Relaxed structures from a DFT study of the midpoint of the slip by 1/6[11-2] on (111) in a random fcc Cu0.833Zn0.167 alloy

They can include metastable forms and reference structures, such as a clean host or a free molecule. Learned potentials proposed many of the starting structures, and made any amorphous part.

The alloy (Cu60Zn12), relaxed in r2SCAN with the slip held at 50% of its length:
72
Lattice="7.657 -4.4208 0 0 8.8415 0 -0.6381 0.3684 12.561" pbc="T T T"
Zn 4.404 -1.092 1.147
Cu 7.028 -1.113 1.171
Cu 0.662 1.109 1.207
Cu 3.179 1.121 1.199
Cu 5.734 1.097 1.216
Cu 1.938 3.305 1.168
Cu 4.472 3.303 1.19
Cu 7.032 3.308 1.233
Cu 0.634 5.52 1.187
Cu 3.179 5.513 1.179
Zn 5.769 5.496 1.181
Cu 1.884 7.747 1.213
Zn 0.698 4.033 3.243
Cu 7.03 -2.593 3.285
Cu 0.637 -0.365 3.293
Cu 3.165 -0.362 3.284
Zn 5.713 -0.376 3.277
Cu 1.927 1.828 3.282
Cu 4.454 1.857 3.267
Cu 7.029 1.851 3.275
Cu 3.214 4.053 3.269
Cu 5.745 4.057 3.28
Cu 1.922 6.273 3.273
Cu 4.454 6.254 3.273
Cu 3.183 -1.838 5.347
Cu 7.028 -4.04 5.362
Cu 5.74 -1.852 5.355
Cu 1.909 0.369 5.359
Cu 4.443 0.383 5.355
Zn 7.051 0.381 5.391
Cu 0.655 2.561 5.368
Cu 3.175 2.588 5.353
Zn 5.724 2.619 5.362
Cu 1.937 4.799 5.365
Cu 4.459 4.812 5.351
Cu 0.657 7.014 5.362
Zn 4.428 -1.099 7.44
Cu 0.644 1.086 7.446
Cu 3.161 1.116 7.424
Cu 1.928 3.319 7.447
Cu 4.451 3.328 7.434
Cu 7.034 3.313 7.444
Cu 3.187 5.521 7.434
Cu 5.742 5.521 7.424
Cu 1.899 7.736 7.438
Zn 7.054 -1.131 7.488
Cu 5.74 1.114 7.452
Cu 0.657 5.537 7.466
Cu 4.462 -2.573 9.52
Cu 0.653 -0.366 9.523
Cu 3.166 -0.376 9.531
Cu 5.746 -0.376 9.543
Cu 1.89 1.846 9.529
Zn 4.421 1.815 9.507
Cu 7.021 1.835 9.53
Cu 0.646 4.058 9.548
Cu 3.174 4.061 9.52
Zn 5.758 4.093 9.507
Cu 1.923 6.255 9.509
Cu 7.032 -2.579 9.552
Cu 7.029 -4.048 11.637
Cu 5.748 -1.845 11.592
Cu 1.916 0.383 11.621
Cu 4.473 0.361 11.603
Cu 7.027 0.353 11.612
Cu 0.626 2.577 11.618
Cu 3.153 2.583 11.619
Cu 1.919 4.776 11.6
Cu 4.447 4.788 11.597
Zn 0.691 6.992 11.611
Cu 3.214 6.984 11.574
Zn 5.721 2.572 11.675

The alloy (Cu60Zn12), relaxed in r2SCAN with the slip held at 50% of its length:
72
Lattice="7.657 -4.4208 0 0 8.8415 0 0 -0.7368 12.5573" pbc="T T T"
Zn 6.395 -3.732 1.126
Cu 2.54 -1.465 1.14
Zn 5.056 -1.443 1.077
Cu 1.291 0.74 1.125
Cu 6.385 0.723 1.134
Cu 3.813 0.763 1.108
Cu 0.004 2.947 1.101
Cu 5.088 2.931 1.144
Cu 2.565 2.954 1.087
Cu 1.287 5.139 1.122
Cu 3.815 5.154 1.119
Cu 0.022 7.34 1.16
Cu 5.089 0.762 3.241
Zn 1.33 2.927 3.222
Cu 0.011 5.187 3.247
Cu 3.815 -1.481 3.272
Zn 6.355 -1.474 3.258
Cu 0.016 0.714 3.277
Cu 2.568 0.706 3.264
Cu 3.837 2.949 3.263
Cu 6.381 2.963 3.263
Cu 5.089 5.14 3.275
Cu 2.557 5.17 3.263
Cu 1.284 7.368 3.284
Cu 6.381 -2.952 5.34
Cu 2.549 -0.739 5.347
Cu 5.082 -0.719 5.334
Cu 1.295 1.456 5.349
Cu 3.81 1.48 5.338
Zn 6.36 1.516 5.338
Cu 5.096 3.706 5.345
Cu 1.294 5.907 5.349
Cu 3.821 5.897 5.339
Zn 0.034 3.699 5.366
Cu 2.575 3.693 5.352
Cu 0.008 8.116 5.352
Zn 5.066 -2.207 7.427
Cu 1.282 -0.017 7.428
Cu 3.799 0.009 7.406
Cu 6.38 0.005 7.429
Cu 2.567 2.215 7.432
Cu 5.088 2.223 7.415
Cu 1.295 4.43 7.449
Cu 3.824 4.418 7.425
Cu 6.38 4.421 7.41
Cu 0.012 6.629 7.425
Cu 2.535 6.63 7.424
Zn 0.039 2.184 7.473
Cu 3.804 -1.484 9.514
Cu 6.386 -1.484 9.529
Cu 0.014 0.738 9.537
Cu 2.53 0.74 9.509
Zn 5.062 0.707 9.481
Cu 1.286 2.954 9.535
Cu 3.814 2.959 9.505
Zn 6.393 2.991 9.486
Cu 0.001 5.148 9.511
Cu 2.559 5.151 9.498
Cu 5.097 5.165 9.519
Cu 1.291 7.369 9.5
Cu 6.386 -2.955 11.585
Cu 2.558 -0.723 11.595
Cu 5.097 -0.742 11.579
Cu 1.277 1.472 11.595
Cu 3.807 1.478 11.588
Cu 0.005 3.665 11.598
Cu 2.559 3.673 11.587
Cu 5.087 3.685 11.598
Zn 1.316 5.888 11.597
Cu 3.833 5.887 11.572
Cu 0.022 8.105 11.603
Zn 6.362 1.461 11.653

The alloy (Cu60Zn12), relaxed in r2SCAN with the slip held at 50% of its length:
72
Lattice="7.657 -4.4208 0 0 8.8415 0 0.6381 0.3684 12.5588" pbc="T T T"
Zn 5.062 -1.463 1.075
Cu 7.662 -1.478 1.093
Cu 1.295 0.739 1.108
Cu 6.382 0.731 1.121
Cu 3.821 0.751 1.1
Cu 2.562 2.938 1.085
Cu 5.088 2.939 1.121
Cu 7.673 2.938 1.128
Cu 3.809 5.147 1.104
Zn 6.399 5.126 1.104
Cu 1.281 5.151 1.101
Cu 2.54 7.375 1.116
Cu 7.668 -2.962 3.2
Cu 3.806 -0.729 3.195
Zn 6.354 -0.741 3.217
Cu 2.569 1.463 3.186
Cu 5.094 1.484 3.185
Cu 7.662 1.482 3.175
Zn 1.331 3.662 3.155
Cu 3.851 3.688 3.187
Cu 6.376 3.68 3.187
Cu 2.562 5.909 3.19
Cu 5.093 5.882 3.191
Cu 1.28 8.111 3.196
Cu 7.02 -1.853 5.339
Cu 4.456 -1.842 5.315
Cu 0.648 0.382 5.334
Cu 3.182 0.368 5.327
Cu 5.72 0.389 5.333
Cu 1.932 2.564 5.334
Cu 4.448 2.585 5.325
Zn 7.002 2.618 5.326
Zn 0.668 4.806 5.334
Cu 3.215 4.796 5.333
Cu 5.736 4.807 5.322
Cu 1.936 7.018 5.331
Cu 7.018 -3.32 7.398
Cu 3.175 -1.107 7.409
Zn 5.703 -1.102 7.41
Cu 1.919 1.089 7.415
Cu 4.434 1.116 7.394
Cu 7.019 1.111 7.413
Cu 3.204 3.321 7.419
Cu 5.727 3.326 7.4
Cu 1.933 5.536 7.426
Cu 4.464 5.521 7.409
Cu 0.652 7.733 7.408
Zn 0.676 3.295 7.452
Cu 5.736 -2.571 9.503
Cu 1.93 -0.366 9.482
Cu 4.443 -0.379 9.502
Cu 7.023 -0.377 9.514
Cu 0.652 1.846 9.519
Cu 3.168 1.847 9.498
Zn 5.7 1.812 9.467
Cu 1.923 4.061 9.519
Cu 4.451 4.062 9.492
Zn 7.032 4.093 9.469
Cu 0.64 6.253 9.491
Cu 3.196 6.254 9.48
Cu 4.472 -1.852 11.559
Cu 7.024 -1.845 11.569
Cu 0.659 0.374 11.579
Cu 3.197 0.382 11.581
Cu 5.737 0.359 11.573
Cu 1.915 2.579 11.585
Cu 4.446 2.58 11.581
Zn 6.999 2.568 11.631
Cu 0.642 4.771 11.588
Cu 3.197 4.774 11.578
Cu 5.726 4.792 11.578
Zn 1.953 6.994 11.574

The alloy (Cu60Zn12), relaxed in r2SCAN with the slip held at 50% of its length:
72
Lattice="7.657 -4.4208 0 0 8.8415 0 -0.6381 0.3684 12.5609" pbc="T T T"
Cu 2.54 -1.467 1.099
Zn 5.061 -1.464 1.051
Cu 1.293 0.737 1.094
Cu 6.384 0.733 1.103
Cu 3.821 0.751 1.082
Cu 0.008 2.942 1.075
Cu 2.561 2.938 1.07
Cu 5.089 2.941 1.105
Cu 1.28 5.15 1.085
Cu 3.809 5.148 1.086
Zn 6.398 5.127 1.087
Cu 0.015 7.357 1.118
Zn 1.334 3.666 3.149
Cu 1.275 -0.735 3.181
Cu 3.804 -0.732 3.174
Zn 6.352 -0.741 3.183
Cu 0.014 1.459 3.184
Cu 2.566 1.456 3.166
Cu 5.092 1.485 3.161
Cu 3.85 3.687 3.169
Cu 6.384 3.687 3.178
Cu 0.008 5.904 3.171
Cu 2.556 5.908 3.169
Cu 5.095 5.886 3.175
Cu 3.828 -2.208 5.241
Cu 2.541 -0.002 5.249
Cu 5.077 0.016 5.248
Cu 3.809 2.219 5.242
Cu 5.097 4.448 5.246
Cu 6.387 -2.217 5.259
Cu 0.004 0.011 5.26
Cu 1.298 2.189 5.267
Zn 6.352 2.254 5.259
Zn 0.041 4.432 5.297
Cu 2.581 4.431 5.259
Cu 1.29 6.645 5.261
Zn 4.422 -1.099 7.392
Cu 0.643 1.088 7.402
Cu 3.16 1.115 7.368
Cu 5.747 1.106 7.396
Cu 1.934 3.318 7.399
Cu 4.46 3.323 7.368
Cu 7.032 3.317 7.4
Cu 0.655 5.539 7.431
Cu 3.19 5.52 7.392
Cu 5.74 5.526 7.381
Cu 1.895 7.736 7.396
Zn 7.047 -1.129 7.451
Zn 4.424 1.812 9.444
Cu 4.459 -2.57 9.485
Cu 7.032 -2.577 9.505
Cu 0.653 -0.368 9.474
Cu 3.165 -0.378 9.484
Cu 5.744 -0.376 9.498
Cu 1.893 1.846 9.481
Cu 7.02 1.833 9.483
Cu 0.649 4.059 9.507
Cu 3.177 4.061 9.475
Zn 5.754 4.095 9.452
Cu 1.923 6.255 9.472
Cu 3.196 6.99 11.543
Cu 7.04 -4.048 11.568
Cu 5.749 -1.846 11.551
Cu 7.022 0.348 11.572
Cu 1.921 0.383 11.567
Cu 4.46 0.36 11.554
Cu 0.64 2.577 11.569
Cu 3.172 2.581 11.565
Zn 5.722 2.569 11.615
Cu 1.92 4.773 11.565
Cu 4.45 4.793 11.561
Zn 0.676 6.994 11.565

The alloy (Cu60Zn12), relaxed in r2SCAN with the slip held at 50% of its length:
72
Lattice="7.657 -4.4208 0 0 8.8415 0 0 -0.7368 12.557" pbc="T T T"
Zn 5.061 -1.464 1.04
Zn 6.399 -3.715 1.07
Cu 2.539 -1.468 1.086
Cu 1.293 0.737 1.078
Cu 3.819 0.75 1.072
Cu 6.382 0.734 1.087
Cu 0.008 2.944 1.062
Cu 2.562 2.937 1.06
Cu 5.089 2.941 1.089
Cu 3.812 5.146 1.076
Cu 1.28 5.152 1.071
Cu 0.014 7.358 1.095
Cu 5.09 1.484 3.146
Zn 1.334 3.668 3.135
Cu 0.009 5.903 3.148
Cu 5.095 -2.957 3.166
Cu 1.276 -0.734 3.161
Cu 3.805 -0.732 3.163
Zn 6.35 -0.742 3.169
Cu 0.013 1.461 3.17
Cu 2.564 1.458 3.154
Cu 3.85 3.686 3.159
Cu 6.385 3.685 3.161
Cu 2.559 5.907 3.155
Cu 3.824 -2.206 5.229
Cu 0.009 0.014 5.238
Cu 2.547 0.002 5.229
Cu 5.079 0.012 5.24
Cu 3.807 2.22 5.229
Zn 6.358 2.249 5.238
Cu 2.577 4.434 5.247
Cu 5.098 4.445 5.241
Cu 1.296 6.648 5.231
Cu 6.383 -2.224 5.252
Cu 1.294 2.193 5.253
Zn 0.033 4.431 5.279
Cu 6.382 -3.713 7.327
Cu 2.549 -1.469 7.308
Zn 5.072 -1.483 7.33
Cu 1.288 0.709 7.32
Cu 3.799 0.763 7.297
Cu 6.378 0.753 7.33
Cu 2.555 2.96 7.334
Cu 5.075 2.96 7.307
Cu 1.293 5.183 7.342
Cu 3.821 5.154 7.322
Cu 0.021 7.37 7.299
Zn 0.036 2.909 7.386
Zn 5.058 0.701 9.442
Zn 6.397 3.011 9.418
Cu 1.286 7.374 9.438
Cu 3.795 -1.504 9.478
Cu 6.377 -1.483 9.49
Cu 2.537 0.735 9.468
Cu 7.656 0.725 9.467
Cu 0.021 0.767 9.468
Cu 1.296 2.949 9.507
Cu 3.821 2.953 9.464
Cu 2.557 5.134 9.458
Cu 5.093 5.173 9.464
Cu 6.388 -2.951 11.531
Cu 5.094 -0.746 11.543
Cu 5.091 3.687 11.541
Zn 1.315 5.892 11.541
Cu 3.834 5.88 11.532
Cu 0.022 8.114 11.538
Cu 2.557 -0.726 11.552
Cu 1.277 1.471 11.555
Cu 3.806 1.475 11.553
Zn 6.361 1.467 11.591
Cu 0.003 3.667 11.558
Cu 2.56 3.667 11.557

The alloy (Cu60Zn12), relaxed in r2SCAN with the slip held at 50% of its length:
72
Lattice="7.657 -4.4208 0 0 8.8415 0 0.6381 0.3684 12.5587" pbc="T T T"
Zn 5.06 -1.466 1.021
Cu 7.666 -1.478 1.044
Cu 2.559 2.938 1.042
Cu 1.279 5.151 1.05
Cu 1.295 0.738 1.065
Cu 6.383 0.736 1.069
Cu 3.82 0.752 1.056
Cu 5.09 2.942 1.074
Cu 7.673 2.936 1.077
Cu 3.808 5.145 1.058
Zn 6.399 5.126 1.056
Cu 2.542 7.374 1.071
Cu 3.806 -0.731 3.148
Zn 6.35 -0.742 3.147
Cu 2.566 1.457 3.142
Cu 5.092 1.487 3.131
Cu 7.664 1.485 3.133
Zn 1.333 3.666 3.116
Cu 3.849 3.686 3.143
Cu 6.386 3.685 3.145
Cu 2.557 5.907 3.139
Cu 5.094 5.884 3.147
Cu 1.277 8.107 3.147
Cu 7.67 -2.961 3.153
Cu 6.381 -2.219 5.225
Cu 2.547 -0.001 5.22
Cu 5.08 0.015 5.222
Cu 1.295 2.192 5.235
Cu 3.812 2.217 5.22
Zn 6.36 2.25 5.229
Cu 2.576 4.432 5.232
Cu 5.098 4.442 5.222
Cu 7.666 4.432 5.223
Cu 1.293 6.647 5.223
Cu 3.822 6.635 5.213
Zn 7.689 0.015 5.259
Zn 5.067 -1.47 7.31
Cu 1.281 0.718 7.306
Cu 3.797 0.747 7.292
Cu 6.376 0.744 7.32
Cu 7.669 2.943 7.305
Cu 2.567 2.953 7.314
Cu 5.085 2.956 7.302
Cu 1.298 5.17 7.331
Cu 3.827 5.153 7.303
Cu 6.382 5.154 7.288
Cu 2.537 7.365 7.298
Zn 7.696 -1.495 7.358
Cu 7.67 -2.943 9.413
Cu 3.802 -0.746 9.395
Cu 6.384 -0.745 9.416
Zn 5.06 1.444 9.388
Cu 2.527 1.477 9.392
Cu 7.66 1.464 9.392
Cu 1.291 3.696 9.419
Cu 3.817 3.693 9.39
Zn 6.391 3.724 9.358
Cu 2.561 5.888 9.378
Cu 5.1 5.898 9.393
Cu 1.287 8.106 9.374
Cu 4.474 -1.854 11.511
Cu 7.028 -1.846 11.525
Cu 0.663 0.373 11.53
Cu 3.201 0.381 11.536
Cu 5.742 0.364 11.533
Cu 1.911 2.572 11.535
Cu 4.445 2.584 11.543
Cu 0.634 4.771 11.539
Cu 3.186 4.77 11.528
Cu 5.728 4.793 11.531
Zn 1.956 6.997 11.523
Zn 6.999 2.569 11.57

The alloy (Cu60Zn12), relaxed in r2SCAN with the slip held at 50% of its length:
72
Lattice="7.6555 -4.4199 0 0 8.8398 0 -0.638 0.3683 12.5571" pbc="T T T"
Zn 3.154 5.513 1.131
Zn 5.793 -3.327 1.177
Cu 1.906 -1.086 1.188
Cu 4.458 -1.098 1.173
Cu 7.017 -1.094 1.193
Cu 0.667 1.115 1.233
Cu 3.197 1.105 1.19
Cu 5.732 1.096 1.189
Cu 1.919 3.311 1.208
Cu 4.475 3.294 1.19
Cu 7.023 3.287 1.219
Cu 0.606 5.519 1.192
Zn 4.485 -2.554 3.315
Cu 7.036 -2.566 3.293
Cu 5.729 -0.357 3.251
Cu 0.627 -0.348 3.288
Cu 3.179 -0.343 3.27
Cu 1.923 1.844 3.287
Cu 4.451 1.844 3.26
Cu 6.987 1.84 3.266
Cu 0.639 4.03 3.263
Cu 3.192 4.044 3.279
Cu 5.746 4.054 3.274
Zn 1.856 6.275 3.297
Zn 7.013 0.324 5.327
Cu 7.023 -4.033 5.364
Cu 3.176 -1.818 5.367
Cu 5.741 -1.844 5.374
Cu 1.909 0.373 5.362
Cu 4.446 0.367 5.35
Cu 0.652 2.558 5.36
Cu 3.173 2.573 5.356
Zn 5.717 2.61 5.356
Cu 1.917 4.774 5.363
Cu 4.461 4.795 5.362
Cu 0.626 7.022 5.374
Cu 5.761 -3.306 7.433
Cu 1.916 -1.085 7.444
Cu 4.469 -1.091 7.432
Cu 7.026 -1.125 7.44
Cu 0.646 1.102 7.441
Cu 3.186 1.102 7.434
Cu 5.726 1.111 7.441
Cu 1.912 3.294 7.444
Cu 4.447 3.299 7.439
Zn 3.223 5.531 7.445
Cu 7.019 3.338 7.45
Zn 0.623 5.54 7.472
Cu 4.465 -2.575 9.53
Cu 7.032 -2.593 9.516
Cu 0.66 -0.374 9.525
Cu 3.187 -0.365 9.514
Zn 5.742 -0.368 9.525
Cu 1.924 1.831 9.512
Cu 4.45 1.836 9.524
Cu 7.023 1.848 9.548
Cu 0.643 4.044 9.525
Cu 3.171 4.039 9.528
Zn 5.721 4.038 9.506
Cu 1.922 6.27 9.541
Cu 3.203 -1.831 11.582
Cu 5.745 -1.833 11.602
Cu 1.948 0.357 11.601
Cu 4.467 0.374 11.61
Cu 7.018 0.38 11.618
Zn 0.666 2.595 11.618
Cu 3.211 2.571 11.606
Cu 5.739 2.563 11.629
Cu 1.914 4.783 11.577
Cu 4.448 4.785 11.597
Zn 7.041 4.755 11.647
Cu 0.655 6.98 11.617

The alloy (Cu60Zn12), relaxed in r2SCAN with the slip held at 50% of its length:
72
Lattice="7.6555 -4.4199 0 0 8.8398 0 0 -0.7367 12.5598" pbc="T T T"
Zn 6.415 -3.68 1.143
Cu 2.542 -1.459 1.105
Cu 5.097 -1.448 1.098
Cu 3.823 0.731 1.119
Cu 6.369 0.721 1.11
Cu 2.565 2.934 1.127
Cu 5.105 2.919 1.12
Cu 0.006 2.971 1.125
Cu 1.265 5.149 1.103
Zn 3.803 5.164 1.074
Cu 0.005 7.326 1.124
Cu 1.297 0.728 1.151
Cu 6.363 -1.459 3.235
Cu 5.092 0.743 3.238
Cu 7.633 0.751 3.226
Cu 1.276 2.923 3.246
Cu 3.816 -1.446 3.251
Cu 0.018 0.749 3.291
Cu 2.559 0.741 3.269
Cu 3.828 2.926 3.273
Cu 6.387 2.957 3.25
Zn 2.495 5.158 3.285
Zn 5.113 5.161 3.329
Cu 1.269 7.398 3.259
Zn 7.652 -0.774 5.304
Cu 2.545 -0.734 5.343
Cu 5.082 -0.738 5.333
Cu 1.29 1.456 5.348
Cu 3.81 1.463 5.344
Zn 6.356 1.506 5.328
Cu 1.264 5.918 5.348
Cu 0.005 8.121 5.349
Cu 6.38 -2.943 5.367
Cu 2.558 3.666 5.354
Cu 5.101 3.683 5.359
Cu 3.812 5.916 5.357
Cu 5.106 -2.196 7.423
Cu 1.283 0 7.422
Cu 3.821 -0.006 7.42
Cu 6.361 0.006 7.421
Cu 0.011 2.195 7.427
Cu 2.551 2.191 7.434
Cu 5.083 2.19 7.423
Zn 3.864 4.424 7.437
Cu 6.399 4.431 7.418
Cu 2.554 6.648 7.427
Cu 0.002 6.65 7.425
Zn 1.262 4.437 7.456
Cu 3.821 -1.472 9.504
Zn 6.382 -1.476 9.513
Cu 0.015 0.726 9.498
Cu 2.56 0.728 9.496
Cu 5.084 0.728 9.51
Cu 1.286 2.945 9.514
Cu 3.811 2.936 9.523
Zn 6.357 2.931 9.479
Cu 0.003 5.161 9.528
Cu 2.563 5.163 9.528
Cu 5.103 5.161 9.524
Cu 1.3 7.358 9.496
Cu 6.38 -2.945 11.603
Cu 2.576 -0.74 11.587
Cu 5.098 -0.732 11.594
Cu 7.654 -0.725 11.603
Cu 6.375 1.449 11.604
Zn 1.302 1.497 11.601
Cu 3.845 1.468 11.598
Cu 2.557 3.691 11.577
Cu 5.104 3.676 11.588
Cu 1.294 5.874 11.592
Cu 3.834 5.908 11.577
Zn 0.035 8.057 11.595

The alloy (Cu60Zn12), relaxed in r2SCAN with the slip held at 50% of its length:
72
Lattice="7.6555 -4.4199 0 0 8.8398 0 0.638 0.3683 12.5575" pbc="T T T"
Cu 5.1 -1.459 1.106
Cu 7.654 -1.456 1.112
Cu 1.305 0.737 1.123
Cu 3.831 0.734 1.104
Cu 6.368 0.731 1.098
Cu 2.56 2.93 1.108
Cu 5.107 2.925 1.099
Cu 7.663 2.926 1.107
Cu 1.254 5.15 1.093
Zn 3.796 5.142 1.064
Zn 6.416 5.156 1.118
Cu 2.548 7.382 1.098
Cu 7.689 -2.938 3.202
Cu 3.823 -0.714 3.197
Cu 6.384 -0.716 3.184
Cu 2.565 1.472 3.192
Cu 5.088 1.475 3.175
Cu 7.612 1.472 3.155
Cu 1.278 3.659 3.158
Cu 3.822 3.678 3.188
Cu 6.364 3.681 3.179
Zn 2.488 5.908 3.208
Cu 1.259 8.118 3.192
Zn 5.133 5.927 3.259
Cu 6.994 -1.856 5.327
Cu 0.652 0.388 5.335
Cu 3.183 0.379 5.336
Cu 5.712 0.37 5.323
Cu 1.912 2.565 5.316
Cu 4.442 2.57 5.321
Zn 7.009 2.606 5.317
Zn 0.614 4.741 5.286
Cu 3.202 4.779 5.335
Cu 5.751 4.78 5.346
Cu 1.929 7.031 5.348
Cu 4.454 -1.812 5.357
Cu 7.036 -3.305 7.399
Cu 3.197 -1.082 7.424
Cu 5.747 -1.09 7.408
Cu 1.921 1.108 7.408
Cu 4.461 1.101 7.408
Cu 7.001 1.112 7.409
Cu 0.642 3.296 7.399
Cu 3.185 3.295 7.413
Cu 5.721 3.291 7.407
Zn 1.899 5.54 7.434
Zn 4.502 5.526 7.421
Cu 0.643 7.757 7.411
Cu 5.739 -2.574 9.507
Cu 1.938 -0.376 9.483
Cu 4.462 -0.366 9.496
Zn 7.02 -0.368 9.498
Cu 0.65 1.832 9.477
Cu 3.198 1.832 9.48
Cu 5.724 1.832 9.498
Cu 1.921 4.05 9.492
Cu 4.447 4.038 9.505
Zn 6.994 4.034 9.459
Cu 0.645 6.267 9.512
Cu 3.2 6.268 9.513
Cu 4.473 -1.83 11.569
Cu 7.016 -1.838 11.586
Zn 0.672 0.324 11.568
Cu 3.216 0.363 11.574
Cu 5.739 0.369 11.59
Zn 1.94 2.604 11.578
Cu 4.483 2.572 11.58
Cu 7.014 2.555 11.586
Cu 0.635 4.801 11.59
Cu 3.191 4.796 11.558
Cu 5.741 4.781 11.566
Cu 1.934 6.98 11.581

The alloy (Cu60Zn12), relaxed in r2SCAN with the slip held at 50% of its length:
72
Lattice="7.6555 -4.4199 0 0 8.8398 0 -0.638 0.3683 12.559" pbc="T T T"
Zn 3.795 5.142 1.041
Zn 6.414 -3.684 1.097
Cu 2.547 -1.46 1.077
Cu 5.1 -1.46 1.079
Cu 1.303 0.735 1.107
Cu 3.831 0.736 1.085
Cu 6.372 0.733 1.086
Cu 2.56 2.932 1.098
Cu 5.108 2.928 1.089
Cu 0.001 2.964 1.1
Cu 1.255 5.148 1.083
Cu 0.007 7.343 1.096
Zn 5.121 -2.919 3.229
Cu 1.261 -0.717 3.175
Cu 3.815 -0.713 3.163
Cu 6.37 -0.723 3.155
Cu 0.023 1.485 3.186
Cu 2.557 1.472 3.171
Cu 5.087 1.472 3.153
Cu 1.284 3.663 3.157
Cu 3.831 3.674 3.178
Cu 6.382 3.684 3.172
Cu -0.03 5.894 3.158
Zn 2.492 5.91 3.2
Cu 2.543 0.002 5.25
Cu 5.089 -0.001 5.249
Cu 3.806 2.198 5.246
Zn 6.335 2.242 5.25
Zn 0.019 4.371 5.224
Cu 3.816 -2.18 5.267
Cu 6.389 -2.208 5.273
Cu -0.004 0.02 5.258
Cu 1.296 2.186 5.254
Cu 2.567 4.402 5.258
Cu 5.091 4.435 5.272
Cu 1.251 6.653 5.27
Cu 5.766 -3.302 7.386
Cu 1.93 -1.092 7.394
Cu 4.47 -1.092 7.394
Cu 7.018 -1.111 7.401
Cu 0.645 1.106 7.392
Cu 3.18 1.1 7.387
Cu 5.709 1.117 7.406
Cu 1.912 3.296 7.399
Cu 4.451 3.292 7.378
Cu 7.026 3.335 7.39
Zn 0.615 5.543 7.436
Zn 3.233 5.52 7.397
Zn 5.721 4.032 9.437
Cu 4.466 -2.575 9.488
Cu 7.032 -2.588 9.467
Cu 0.666 -0.379 9.464
Cu 3.186 -0.364 9.478
Zn 5.741 -0.367 9.488
Cu 1.92 1.832 9.468
Cu 4.441 1.835 9.484
Cu 7.021 1.848 9.504
Cu 0.646 4.049 9.484
Cu 3.173 4.039 9.484
Cu 1.927 6.268 9.495
Cu 3.197 -1.83 11.547
Cu 1.915 4.797 11.542
Cu 4.467 4.78 11.546
Cu 5.741 -1.84 11.57
Cu 1.941 0.364 11.558
Cu 4.463 0.37 11.574
Cu 7.014 0.38 11.578
Zn 0.664 2.604 11.57
Cu 3.206 2.576 11.566
Cu 5.736 2.555 11.573
Zn 7.053 4.742 11.551
Cu 0.656 6.979 11.568

The alloy (Cu60Zn12), relaxed in r2SCAN with the slip held at 50% of its length:
72
Lattice="7.6555 -4.4199 0 0 8.8398 0 0 -0.7367 12.5565" pbc="T T T"
Zn 3.794 5.143 1.029
Zn 6.416 -3.686 1.083
Cu 2.547 -1.459 1.066
Cu 5.099 -1.46 1.063
Cu 1.305 0.735 1.091
Cu 3.83 0.735 1.071
Cu 6.371 0.732 1.069
Cu 2.56 2.932 1.085
Cu 5.108 2.928 1.074
Cu 0.002 2.963 1.083
Cu 1.254 5.148 1.068
Cu 0.006 7.346 1.08
Cu 6.369 -0.724 3.138
Cu 5.087 1.474 3.139
Cu 7.627 1.474 3.138
Cu 1.28 3.666 3.145
Zn 5.122 -2.921 3.212
Cu 1.262 -0.719 3.16
Cu 3.817 -0.714 3.15
Cu 0.023 1.485 3.172
Cu 2.557 1.475 3.159
Cu 3.829 3.676 3.164
Cu 6.383 3.681 3.158
Zn 2.493 5.909 3.184
Cu 0.004 0.019 5.239
Cu 2.546 0.005 5.23
Cu 5.084 -0.001 5.231
Zn 7.653 -0.041 5.214
Cu 1.289 2.192 5.238
Cu 3.808 2.203 5.231
Zn 6.355 2.237 5.237
Cu 3.815 -2.187 5.256
Cu 6.382 -2.213 5.261
Cu 2.557 4.407 5.252
Cu 5.097 4.426 5.25
Cu 1.263 6.652 5.254
Cu 6.391 -3.684 7.321
Cu 5.108 -1.455 7.315
Cu 2.556 -1.444 7.317
Cu 1.284 0.735 7.31
Cu 3.826 0.734 7.31
Cu 6.368 0.734 7.334
Cu 0.011 2.922 7.322
Cu 2.551 2.92 7.324
Cu 5.079 2.933 7.311
Zn 3.856 5.164 7.34
Cu 0.004 7.399 7.319
Zn 1.264 5.172 7.37
Cu 0.017 0.732 9.443
Cu 2.558 0.733 9.441
Zn 6.359 2.926 9.422
Cu 1.3 7.354 9.449
Cu 3.823 -1.471 9.46
Zn 6.378 -1.471 9.462
Cu 5.079 0.731 9.466
Cu 3.812 2.939 9.467
Cu 1.284 2.957 9.456
Cu 0.002 5.154 9.498
Cu 2.564 5.152 9.494
Cu 5.106 5.153 9.481
Cu 6.38 -2.944 11.549
Cu 2.579 -0.74 11.539
Zn 1.303 1.501 11.545
Cu 2.552 3.689 11.531
Cu 5.103 3.675 11.533
Cu 3.835 5.905 11.536
Zn 0.036 8.06 11.532
Cu 5.101 -0.734 11.554
Cu 7.653 -0.727 11.561
Cu 6.374 1.45 11.556
Cu 3.843 1.469 11.55
Cu 1.295 5.875 11.557
